Relaxed structures: Mn3Rh on amorphous Al2O3

The learned potential PET-MAD made the oxide and the electrode by melting and quenching. DFT then relaxed the atoms toward forces of 0.1 eV/Å.

A periodic stack of oxide and electrode (Al58Mn74O87Rh24), relaxed in r2SCAN:
243
Lattice="10.5 0 0 0 10.5 0 0 0 27.2752" pbc="T T T"
O 8.157 0.177 0.095
Al 4.875 5.027 0.36
Al 7.64 6.963 0.454
O 8.071 2.576 0.568
O 3.786 8.342 0.586
O 5.306 3.299 0.668
O 5.881 6.399 0.666
O 3.144 5.245 0.844
O 4.429 0.659 1.083
Al 2.123 7.482 1.067
Al 0.633 2.113 1.294
O 0.701 6.265 1.273
Al 2.824 10.218 1.273
O 6.888 8.547 1.374
Al 8.393 0.868 1.683
Al 6.804 3.061 1.674
O 1.523 3.487 1.815
Al 5.283 7.861 1.771
O 1.555 9.029 1.895
O 1.931 1.076 1.991
O 8.54 6.871 2.023
O 6.8 1.358 2.441
O 9.771 1.849 2.382
Al 2.12 5.085 2.405
O 9.211 9.841 2.355
Al 8.118 8.496 2.644
Al 5.225 0.58 2.703
O 6.816 4.376 2.741
Al 10.068 6.317 2.695
O 2.764 6.837 2.758
O 4.88 9.341 2.87
Al 2.576 2.44 3.082
Al 0.283 9.322 3.162
O 3.293 4.089 3.419
O 5.602 7.023 3.425
O 0.612 5.242 3.635
O 4.089 1.565 3.656
O 10.042 7.791 3.728
Al 10.224 1.531 4.026
Al 6.618 5.591 3.953
O 7.533 8.655 4.338
O 1.318 2.239 4.364
Al 3.066 7.28 4.447
Al 5.7 8.748 4.402
O 0.228 10.418 4.519
O 8.075 6.08 4.787
O 8.727 1.297 4.942
O 5.779 0.03 4.994
Al 3.878 4.421 5.048
O 1.856 8.394 5.122
Al 8.833 7.581 5.152
O 5.59 4.82 5.295
Al 4.478 1.423 5.432
Al 0.978 5.181 5.359
O 2.723 5.75 5.356
O 4.297 8.254 5.4
Al 7.166 0.946 5.725
O 6.011 2.249 5.936
O 3.438 2.958 5.942
Al 9.621 0.078 6.111
O 3.007 0.528 6.083
Al 1.782 2.144 6.128
O 0.031 6.383 6.233
O 9.663 8.783 6.24
O 0.737 3.727 6.293
Al 3.098 9.254 6.306
Al 0.724 7.998 6.477
Al 6.455 3.849 6.582
O 8.206 3.523 6.787
O 0.204 1.364 6.914
O 8.075 0.238 7.071
Al 9.849 3.143 7.294
O 2.019 8.57 7.555
Mn 0.081 6.063 8.22
Rh 3.819 0.699 8.34
Rh 3.799 3.301 8.408
Rh 3.932 5.989 8.64
Mn 7.631 4.016 8.702
Mn 6.026 1.978 8.931
Mn 7.843 0.255 8.982
Mn 0.249 1.349 9.036
Mn 8.238 5.968 9.041
Mn 1.515 7.258 8.995
Mn 1.897 4.724 9.219
Mn 5.801 10.016 9.212
Rh 6.86 7.903 9.281
Rh 1.751 9.632 9.451
Rh 10.047 3.828 9.59
Mn 9.682 8.379 9.558
Mn 1.894 2.337 9.804
Mn 4.307 7.966 9.859
Mn 8.413 2.013 10.067
Mn 5.923 5.678 10.057
Mn 4.126 2.03 10.489
Mn 6.207 3.353 10.462
Mn 4.074 10.286 10.496
Mn 10.06 10.443 10.469
Mn 4.031 4.435 10.588
Rh 10.218 6.249 10.666
Mn 2.599 6.42 10.847
Mn 8.184 9.275 10.933
Mn 8.053 4.888 10.99
Rh 6.429 0.853 11.317
Mn 1.443 4.292 11.273
Mn 5.739 8.891 11.432
Mn 7.434 6.995 11.453
Mn 0.75 8.319 11.508
Mn 3.031 8.703 11.59
Rh 1.675 0.318 11.676
Mn 0.002 2.278 11.69
Mn 4.725 6.926 11.878
Mn 2.52 2.492 12.189
Mn 7.624 2.933 12.221
Mn 9.821 4.309 12.236
Mn 8.84 0.904 12.275
Rh 5.923 4.978 12.543
Mn 5.021 2.711 12.75
Mn 0.999 6.073 12.778
Rh 4.131 0.489 12.863
Rh 3.279 4.778 12.906
Rh 9.315 7.296 12.999
Mn 10.274 9.597 13.024
Mn 7.542 9.432 13.133
Mn 2.721 7.282 13.219
Mn 8.088 5.053 13.593
Mn 6.78 7.285 13.602
Mn 2.036 9.437 13.698
Mn 6.745 1.106 13.803
Mn 0.743 1.285 13.891
Mn 1.089 3.63 13.902
Mn 9.273 2.831 14.026
Rh 4.913 8.825 13.951
Mn 3.045 2.339 14.341
Mn 6.72 3.348 14.432
Mn 4.571 6.366 14.39
Mn 8.959 0.551 14.546
Mn 10.152 5.39 14.47
Mn 4.559 3.913 14.913
Rh 0.69 7.724 14.927
Mn 8.731 8.752 14.942
Mn 2.156 5.625 15.017
Mn 2.946 0.104 15.21
Mn 5.132 1.446 15.168
Mn 6.436 5.486 15.258
Mn 8.415 6.615 15.541
Mn 3.166 7.912 15.503
Mn 0.366 10.2 15.539
Mn 6.787 10.021 15.613
Mn 10.334 2.43 15.924
Mn 8.418 4.237 16.039
Mn 5.901 7.766 15.992
Rh 7.801 1.935 16.162
Mn 1.936 3.852 16.165
Mn 4.661 9.733 16.3
Mn 1.767 1.518 16.369
Mn 10.467 5.039 16.497
Mn 6.117 3.716 16.691
Rh 4.187 5.494 16.768
Mn 8.919 10.32 16.804
Rh 3.863 2.687 16.984
Mn 1.898 9.138 16.995
Mn 8.005 8.306 17.076
Rh 1.746 6.683 17.199
Mn 10.288 8.353 17.25
Rh 5.831 1.001 17.487
Rh 6.861 6.021 17.534
Mn 4.067 7.796 17.489
Mn 9.406 6.456 17.805
Rh 0.354 0.312 18.024
Rh 3.226 0.275 18.051
Rh 6.054 8.991 18.166
O 9.543 6.12 19.61
Al 10.054 7.881 19.928
O 0.202 0.615 20.166
O 3.046 0.474 20.26
O 1.219 8.325 20.627
O 7.89 1.763 20.709
Al 1.541 10.102 20.664
Al 9.203 4.849 20.765
O 10.234 3.378 20.931
O 7.46 4.502 20.909
Al 9.569 1.667 20.954
O 5.041 2.91 21.08
O 8.915 8.466 21.069
Al 3.683 1.744 21.256
Al 6.795 2.903 21.359
O 6.252 7.34 21.39
O 0.925 5.787 21.524
O 2.669 3.2 21.577
Al 1.175 4.053 21.756
Al 2.077 7.162 21.804
O 3.484 5.889 21.862
Al 7.497 8.531 22.034
Al 4.189 4.237 22.054
O 3.558 8.344 22.104
Al 7.242 5.94 22.163
O 9.008 5.637 22.366
Al 4.784 7.024 22.394
O 1.672 10.351 22.486
O 9.558 1.091 22.716
O 5.729 5.161 22.686
O 6.979 10.006 22.697
O 4.129 0.892 22.84
Al 3.316 9.807 23.032
O 6.718 2.267 23.124
Al 7.828 0.858 23.279
Al 0.008 5.984 23.265
O 0.707 4.282 23.443
O 1.179 7.381 23.486
O 7.523 7.38 23.451
Al 0.469 0.523 23.588
O 4.315 3.58 23.764
Al 5.103 1.992 23.921
O 4.939 6.903 24.241
Al 5.158 5.073 24.488
O 1.074 1.9 24.575
O 3.126 9.07 24.657
Al 0.317 3.485 24.916
Al 6.565 7.397 24.919
Al 1.456 8.386 24.94
O 8.09 0.593 25.039
O 9.857 5.93 24.951
O 0.628 9.977 25.014
O 6.792 5.424 25.256
O 9.09 3.283 25.378
O 5.144 1.45 25.566
Al 8.458 4.979 25.571
O 5.725 9.129 25.73
Al 1.476 0.946 26.043
O 4.201 4.807 25.998
Al 7.386 9.734 26.137
O 1.027 4.493 26.247
O 7.792 7.95 26.188
Al 4.032 9.242 26.184
Al 8.713 1.716 26.401
O 1.354 7.453 26.484
O 2.766 2.418 26.722
Al 2.662 4.184 26.723
Al 0.128 6.059 26.683
O 2.636 10.312 26.774
O 0.068 1.547 27.002
Al 4.459 1.919 27.071
O 8.857 5.677 27.151

A periodic stack of oxide and electrode (Al58Mn74O87Rh24), relaxed in r2SCAN:
243
Lattice="10.5 0 0 0 10.5 0 0 0 26.3523" pbc="T T T"
Al 7.327 4.253 0.032
O 7.853 8.426 0.217
Al 10.212 3.234 0.525
O 2.075 5.858 0.726
O 7.224 5.841 0.842
Al 0.427 6.236 0.836
O 9.302 1.788 1.183
O 1.489 3.105 1.172
O 4.295 4.538 1.297
O 4.65 1.59 1.358
O 6.761 3.302 1.368
O 2.555 9.379 1.402
Al 7.524 1.691 1.506
O 10.061 4.826 1.506
Al 10.15 0.27 1.624
Al 5.162 10.238 1.648
O 6.917 0.056 1.668
Al 5.129 3.141 2.041
Al 7.54 8.926 1.961
Al 2.947 5.359 2.144
O 0.394 7.507 2.104
O 5.737 8.454 2.064
O 1.085 0.929 2.304
Al 1.974 8.161 2.498
O 9.241 9.542 2.549
Al 7.139 5.93 2.641
O 3.238 7.014 2.825
Al 1.522 2.711 2.941
O 8.018 7.44 2.912
Al 2.57 0.171 2.959
Al 9.744 4.689 3.245
O 4.32 10.296 3.242
O 7.633 1.892 3.324
Al 4.873 7.522 3.291
O 8.015 4.616 3.407
Al 9.666 7.854 3.413
O 2.277 4.376 3.51
O 5.617 5.961 3.482
O 10.448 3.163 3.728
O 5.427 3.319 3.763
O 1.728 9.32 3.838
O 2.6 1.689 3.95
O 10.028 6.138 4.151
Al 7.209 3.356 4.378
Al 8.123 0.886 4.686
Al 5.148 10.087 4.834
O 9.908 0.637 4.924
O 4.865 8.3 4.891
Al 4.838 4.489 4.988
O 6.837 10.328 4.995
O 10.152 8.354 5.137
Al 0.61 9.84 5.154
Al 10.167 2.385 5.333
O 3.632 5.791 5.415
O 8.405 2.548 5.553
Al 2.211 4.577 5.552
Al 2.796 1.793 5.711
O 6.479 4.485 5.726
O 3.633 3.396 5.858
Al 10.082 6.677 5.855
O 4.139 0.473 6.01
O 1.224 2.918 6.009
Al 4.264 7.242 6.186
O 1.686 0.189 6.256
O 0.952 5.66 6.378
O 8.553 6.53 6.762
Al 7.029 5.612 7.034
O 3.144 8.317 6.997
O 5.568 6.659 7.207
Al 3.101 10.09 7.241
Rh 6.281 3.511 8.29
Rh 1.319 3.06 8.388
Mn 0.873 5.746 8.367
Rh 5.44 0.935 8.585
Mn 2.357 7.634 8.587
Rh 0.583 10.368 8.616
Mn 3.913 3.126 8.747
Mn 8.777 7.202 8.658
Mn 4.904 5.817 8.901
Rh 9.01 1.332 9.194
Mn 2.894 5.12 9.173
Mn 0.166 8.008 9.154
Rh 2.857 0.899 9.268
Mn 9.241 3.819 9.292
Rh 6.27 7.966 9.394
Mn 7.352 5.329 9.652
Mn 8.562 9.227 10.092
Mn 4.388 9.596 10.092
Mn 7.327 2.903 10.238
Mn 9.603 5.888 10.214
Mn 6.711 0.011 10.295
Mn 0.811 4.351 10.345
Mn 3.81 7.504 10.38
Mn 0.665 1.957 10.478
Mn 5.175 4.048 10.517
Mn 1.499 6.639 10.521
Mn 2.741 3.08 10.586
Rh 1.914 9.193 10.591
Mn 10.295 10.329 10.878
Rh 4.753 1.535 11.101
Mn 5.568 6.306 11.088
Mn 7.966 7.361 11.078
Mn 8.158 1.193 11.537
Mn 3.243 5.244 11.54
Mn 10.249 7.823 11.613
Rh 9.389 3.554 11.697
Mn 5.98 8.774 11.74
Mn 7.354 4.918 11.803
Mn 2.218 0.985 11.923
Mn 6.605 2.688 12.337
Mn 3.708 9.502 12.265
Mn 0.726 5.505 12.378
Mn 2.176 7.564 12.521
Mn 10.153 1.352 12.713
Mn 9.075 5.975 12.724
Mn 6.258 0.26 12.785
Mn 1.12 3.257 12.762
Rh 8.671 9.424 12.781
Mn 4.3 7.179 12.858
Mn 0.872 9.606 12.919
Rh 3.564 3.039 13.002
Rh 5.325 4.885 13.134
Rh 6.836 7.054 13.366
Mn 4.195 0.717 13.576
Mn 2.463 5.414 13.867
Mn 7.946 1.275 14.038
Rh 8.138 3.849 14.042
Mn 1.727 1.144 14.07
Rh 0.373 7.316 14.194
Mn 5.038 8.949 14.193
Mn 5.717 2.622 14.442
Mn 0.012 4.848 14.575
Mn 10.005 0.198 14.693
Mn 7.19 9.432 14.677
Mn 2.85 7.841 14.768
Mn 10.053 2.475 15.017
Mn 8.63 6.256 15.018
Mn 1.819 3.368 15.051
Mn 4.676 6.532 15.053
Mn 4.146 4.245 15.297
Mn 1.169 9.473 15.302
Mn 5.807 0.587 15.459
Mn 3.536 1.964 15.498
Mn 3.258 10.159 15.501
Mn 6.494 4.876 15.579
Mn 9.158 8.5 15.561
Mn 6.59 7.362 15.795
Mn 7.5 2.365 16.053
Mn 2.247 5.651 16.141
Mn 8.335 0.264 16.319
Mn 8.854 4.401 16.404
Mn 10.322 6.354 16.603
Mn 4.834 8.823 16.619
Rh 1.357 1.323 16.683
Mn 0.549 3.907 16.715
Mn 5.345 2.635 16.761
Rh 1.611 7.963 17.017
Mn 10.192 9.919 17.12
Mn 2.879 3.65 17.221
Mn 7.809 6.282 17.224
Rh 4.773 5.4 17.34
Rh 7.325 8.917 17.415
Rh 4.021 0.727 17.537
Rh 9.37 2.14 17.582
Mn 3.82 7.568 17.639
Rh 7.012 3.975 17.907
Mn 9.649 7.968 17.931
Rh 6.712 1.037 18
Al 1.334 2.118 19.063
O 2.411 3.594 19.147
O 3.942 8.08 19.412
O 10.289 2.92 19.558
O 7.368 4.845 19.842
O 9.646 7.8 19.904
Al 5.451 8.909 19.872
Al 8.889 3.987 19.956
O 7.033 9.831 20.014
Al 2.675 4.995 20.165
O 6.423 7.373 20.224
O 1.924 6.634 20.3
Al 7.982 8.28 20.253
O 0.932 0.98 20.468
Al 6.05 5.681 20.593
O 8.243 2.49 20.747
O 4.355 5.216 20.695
Al 7.357 0.968 20.768
O 10.016 5.159 20.917
Al 0.256 6.814 20.864
Al 9.899 1.744 21.058
Al 3.237 7.942 21.078
O 8.955 0.264 21.548
O 4.698 9.242 21.46
O 2 9.052 21.71
Al 1.861 0.343 21.82
O 5.932 1.074 21.761
O 3.074 1.496 21.923
O 2.133 4.511 21.877
O 8.041 8.203 22.081
Al 0.429 4.374 22.254
O 6.488 5.653 22.404
Al 4.573 1.905 22.536
O 10.365 2.733 22.483
O 3.598 6.925 22.504
Al 3.675 5.084 22.597
O 0.37 7.158 22.691
O 4.844 3.626 22.796
Al 8.716 9.676 22.904
Al 5.539 9.975 22.923
Al 6.88 7.268 23.047
Al 1.266 8.667 23.324
Al 6.397 4.163 23.433
O 0.961 10.479 23.385
O 7.656 2.956 23.54
O 7.225 10.258 23.619
O 10.034 4.886 23.714
O 5.557 8.247 23.698
O 4.843 0.855 23.983
Al 9.477 3.117 24.112
Al 9.702 6.605 24.062
O 9.695 8.768 24.095
Al 4.031 7.265 24.276
O 9.253 1.225 24.427
Al 7.5 1.336 24.374
O 3.543 5.438 24.365
O 7.854 6.751 24.457
O 2.6 8.479 24.668
Al 0.402 0.737 24.931
O 6.087 4.459 25.157
O 0.584 2.641 25.264
O 3.832 2.938 25.581
O 2.116 0.714 25.691
Al 4.915 1.367 25.775
O 8.874 3.749 25.78
Al 4.394 4.824 25.792
O 5.038 6.791 25.773
O 10.217 7 25.773
Al 9.444 8.634 25.842
O 6.702 1.588 25.885
Al 2.223 2.455 26.046
Al 6.78 7.085 25.977
Al 2.917 9.669 26.039
O 4.6 10.102 26.275
O 10.344 10.056 26.331

A periodic stack of oxide and electrode (Al58Mn74O87Rh24), relaxed in r2SCAN:
243
Lattice="10.5 0 0 0 10.5 0 0 0 26.9269" pbc="T T T"
Al 9.105 9.027 0.049
Al 0.897 0.762 0.052
O 6.596 3.765 0.309
O 3.928 4.591 0.297
Al 3.217 6.325 0.329
O 9.368 5.002 0.385
O 4.495 1.664 0.534
O 6.677 6.256 0.519
Al 6.236 2.07 0.652
Al 3.323 2.969 0.77
O 2.267 10.23 0.796
Al 4.08 10.399 0.783
O 1.558 6.359 1.041
Al 7.713 4.948 1.123
Al 1.597 8.39 1.117
Al 6.17 7.946 1.21
O 10.316 8.58 1.333
O 4.453 7.102 1.499
Al 0.059 5.658 1.56
O 0.256 1.466 1.667
O 5.42 9.744 1.781
O 6.655 1.69 2.303
O 2.852 2.826 2.464
O 9.423 6.571 2.542
O 8.55 10.066 2.494
O 0.681 4.397 2.604
Al 1.069 2.682 2.651
O 7.157 7.927 2.663
O 7.819 4.415 2.773
O 2.371 8.228 2.766
Al 6.794 10.416 2.819
Al 9.067 8.359 2.965
Al 9.788 0.743 3.179
Al 3.741 7.031 3.151
O 3.152 5.402 3.537
Al 7.136 2.963 3.628
Al 8.497 5.798 3.913
O 8.456 1.71 4.022
O 0.536 1.789 4.043
Al 3.538 3.676 3.953
O 5.273 3.178 4.143
O 0.032 9.613 4.129
Al 1.246 5.236 4.22
Al 1.515 8.609 4.258
O 6.572 9.767 4.441
O 4.744 7.704 4.46
Al 6.647 7.867 4.471
O 6.789 6.021 4.622
O 9.955 5.115 4.708
O 8.627 7.669 4.654
O 1.393 6.93 4.883
O 1.963 3.747 4.988
O 7.669 3.617 5.361
O 2.617 9.349 5.408
Al 0.982 2.345 5.648
O 3.619 1.782 5.709
Al 8.37 1.937 5.827
Al 5.191 2.521 5.89
Al 3.993 8.327 5.952
Al 6.771 4.997 6.061
Al 10.36 10.019 6.093
O 8.727 0.158 6.243
O 6.582 1.448 6.223
Al 6.691 10.133 6.206
O 1.146 0.729 6.365
O 9.912 2.87 6.395
Al 9.609 4.63 6.355
O 6.95 8.253 6.44
Al 3.003 0.331 6.515
O 5.369 4.121 6.64
Al 8.672 7.584 6.564
O 10.435 8.295 6.598
O 4.814 9.79 6.589
O 8.278 5.777 6.771
Al 1.318 7.04 6.769
O 3.115 7.136 6.912
O 0.442 5.528 7.135
Mn 6.484 8.189 8.427
Mn 4.998 9.459 8.574
Rh 5.141 3.743 8.721
Mn 3.833 7.009 8.749
Rh 8.678 9.464 8.813
Rh 2.735 0.534 8.983
Rh 6.063 1.312 9.014
Mn 0.224 5.602 9.005
Rh 2.387 3.892 9.136
Rh 6.369 5.821 9.53
Rh 0.812 9.35 9.558
Mn 1.964 6.441 9.831
Mn 3.094 8.696 9.773
Mn 10.29 1.002 9.941
Mn 10.067 7.414 9.915
Mn 4.046 5.279 10.206
Mn 7.82 7.67 10.182
Mn 8.217 1.069 10.315
Mn 4.079 2.328 10.314
Mn 8.774 5.573 10.378
Mn 6.787 9.774 10.435
Mn 4.527 0.033 10.477
Rh 0.143 3.729 10.533
Rh 7.849 3.383 10.628
Mn 5.261 7.798 10.7
Mn 1.904 2.089 10.864
Mn 5.649 3.977 11.297
Mn 9.301 9.523 11.316
Mn 1.303 0.168 11.536
Mn 5.974 1.579 11.499
Mn 2.399 4.261 11.578
Mn 0.512 5.847 11.737
Mn 3.092 6.925 11.659
Mn 6.893 6.166 11.931
Mn 9.621 2.101 11.983
Mn 9.197 7.012 12.143
Mn 3.378 9.02 12.068
Rh 0.881 8.276 12.306
Mn 3.447 0.802 12.403
Mn 7.234 8.374 12.367
Mn 5.501 9.842 12.462
Mn 3.987 2.824 12.583
Mn 4.4 5.269 12.614
Mn 8.795 4.612 12.751
Rh 7.811 0.444 12.872
Mn 7.173 2.859 12.998
Mn 10.311 0.208 13.24
Mn 0.496 4.111 13.213
Mn 1.478 2.087 13.276
Mn 2.188 6.008 13.394
Rh 5.078 7.527 13.388
Mn 6.358 5.127 13.745
Mn 9.099 8.784 13.677
Mn 1.963 10.123 13.81
Mn 5.506 1.166 13.946
Mn 9.45 2.317 14.168
Mn 2.815 3.983 14.169
Mn 0.175 6.714 14.179
Mn 4.145 9.758 14.308
Mn 5.097 3.45 14.436
Rh 8.169 6.568 14.427
Mn 2.523 7.886 14.521
Rh 6.696 9.36 14.761
Mn 3.25 1.615 14.873
Mn 4.188 5.812 15.033
Mn 7.78 3.894 15.075
Mn 9.976 4.641 15.107
Mn 8.963 0.158 15.234
Mn 7.26 1.643 15.257
Rh 0.353 8.983 15.377
Mn 0.801 1.066 15.51
Mn 1.302 3.245 15.604
Mn 1.96 5.609 15.791
Mn 6.24 6.88 15.935
Mn 4.433 8.214 15.916
Mn 2.522 10.03 16.072
Mn 5.056 0.033 16.317
Mn 5.923 4.693 16.326
Mn 10.236 6.69 16.314
Mn 5.174 2.348 16.385
Mn 3.547 3.946 16.504
Rh 8.415 8.191 16.548
Mn 9.437 2.558 16.572
Mn 8.341 5.27 16.864
Rh 2.042 7.754 16.944
Mn 9.991 0.093 17.12
Mn 7.555 10.482 17.096
Mn 7.356 2.727 17.261
Rh 3.173 1.444 17.408
Rh 0.25 4.598 17.426
Rh 4.173 6.182 17.451
Rh 6.077 8.631 17.758
Mn 3.728 9.424 17.826
Rh 0.82 2.074 17.971
Mn 6.903 6.054 17.953
Rh 5.787 1.071 18.379
Rh 5.341 3.713 18.442
Mn 8.559 1.104 18.46
O 3.433 9.124 19.683
O 7.375 6.276 19.808
Al 4.991 8.29 20.023
O 0.543 2.934 20.064
O 8.96 0.412 20.184
O 2.125 5.617 20.261
Al 10.451 1.353 20.436
O 0.746 10.244 20.412
O 6.282 3.588 20.48
O 4.855 6.522 20.699
O 9.904 7.622 20.654
Al 0.906 6.753 20.835
Al 2.275 9.621 20.838
Al 1.316 4.158 20.94
Al 6.285 5.327 20.898
Al 8.218 7.139 21.05
Al 9.712 9.442 21.131
Al 3.646 5.38 21.376
O 1.964 7.988 21.51
O 5.247 9.362 21.572
O 2.845 3.717 21.656
O 8.039 8.794 21.708
O 7.156 1.069 21.901
Al 6.169 2.597 21.944
O 0.413 5.378 22.044
O 7.476 5.979 22.224
O 2.631 0.073 22.308
O 10.224 1.617 22.281
Al 6.809 9.888 22.288
O 5.145 4.567 22.407
O 4.736 1.655 22.7
O 10.49 9.591 22.802
Al 8.536 1.674 22.877
Al 4.339 10.225 22.912
Al 3.402 2.74 22.979
O 7.585 3.214 23.035
O 3.307 6.128 23.024
Al 2.467 7.633 23.121
Al 1.027 0.615 23.264
Al 7.524 4.891 23.604
O 1.908 2.133 23.752
Al 0.222 5.758 23.767
O 3.55 8.767 23.879
O 5.969 9.92 23.915
Al 4.533 5.239 24.001
O 0.965 7.348 23.987
O 8.46 0.535 24.187
O 9.085 5.298 24.368
Al 0.095 8.942 24.448
O 3.583 3.792 24.481
O 6.174 5.033 24.778
O 1.012 10.433 24.995
Al 1.984 3.261 25.086
O 0.893 4.65 25.051
O 9.527 8.214 25.534
Al 3.873 8.271 25.508
O 4.361 6.489 25.64
Al 6.416 9.99 25.645
Al 8.671 1.222 25.739
O 9.471 2.708 25.662
Al 9.738 4.354 25.729
O 4.743 9.609 26.223
O 6.966 1.07 26.328
Al 5.611 5.175 26.49
O 2.586 7.953 26.599
O 1.94 2.434 26.655
O 9.645 0.201 26.753
O 7.257 8.897 26.854
